Relaxed point defects in Nb6C5 (C2/m)

Each is one defect in a periodic cell, named by the atoms that it adds and removes. Nearby atoms may have rearranged, and its site needn't be the most stable one. Unless it was free, the lattice is the bulk crystal's, which may come from another functional.

One C vacancy (C29Nb36), relaxed in r2SCAN:
65
Lattice="0 9.4904 0 -8.237 -4.7452 0.0119 -3.6756 0 10.3256" pbc="T T T"
C -8.237 -3.183 0.018
C -5.498 -1.566 0.01
C -5.498 1.566 0.01
C -8.237 3.183 0.018
C -2.732 3.17 0.019
C -2.732 6.321 0.019
Nb -7.289 -1.699 1.324
Nb -7.289 1.699 1.324
Nb -1.804 1.691 1.281
Nb -4.536 3.074 1.309
Nb -7.357 4.745 1.327
Nb -4.536 6.416 1.309
Nb -1.804 7.8 1.281
Nb -4.672 0 1.373
Nb -1.934 4.745 1.376
C -6.415 -3.164 2.595
C -6.411 0 2.585
C -3.659 1.581 2.58
C -6.415 3.164 2.595
C -0.919 3.152 2.581
C -3.663 4.745 2.59
C -0.919 6.338 2.581
C -3.659 7.909 2.58
Nb -8.141 0 3.799
Nb -2.718 0 3.848
Nb -5.402 4.745 3.802
Nb -8.271 -3.054 3.894
Nb -5.539 -1.671 3.866
Nb -5.539 1.671 3.866
Nb -2.786 3.047 3.851
Nb -8.271 3.054 3.894
Nb -2.786 6.444 3.851
C -7.342 -1.576 5.156
C -7.342 1.576 5.156
C -1.838 1.562 5.157
C -4.577 3.18 5.165
C -4.577 6.311 5.165
C -1.838 7.928 5.157
Nb -9.122 -1.678 6.483
Nb -6.53 0 6.526
Nb -9.122 1.678 6.483
Nb -3.632 1.667 6.471
Nb -6.372 3.074 6.479
Nb -9.26 4.745 6.512
Nb -3.774 4.745 6.531
Nb -6.372 6.416 6.479
Nb -3.632 7.823 6.471
C -5.506 -1.583 7.746
C -8.248 0 7.749
C -2.757 0 7.744
C -5.506 1.583 7.746
C -2.757 3.153 7.744
C -2.757 6.337 7.744
C -8.244 3.163 7.754
C -5.503 4.745 7.751
C -8.244 6.328 7.754
Nb -10.119 -3.078 9.029
Nb -7.378 -1.671 9.021
Nb -9.976 0 8.969
Nb -4.49 0 8.989
Nb -7.378 1.671 9.021
Nb -10.119 3.078 9.029
Nb -4.629 3.067 9.017
Nb -7.221 4.745 8.975
Nb -4.629 6.424 9.017
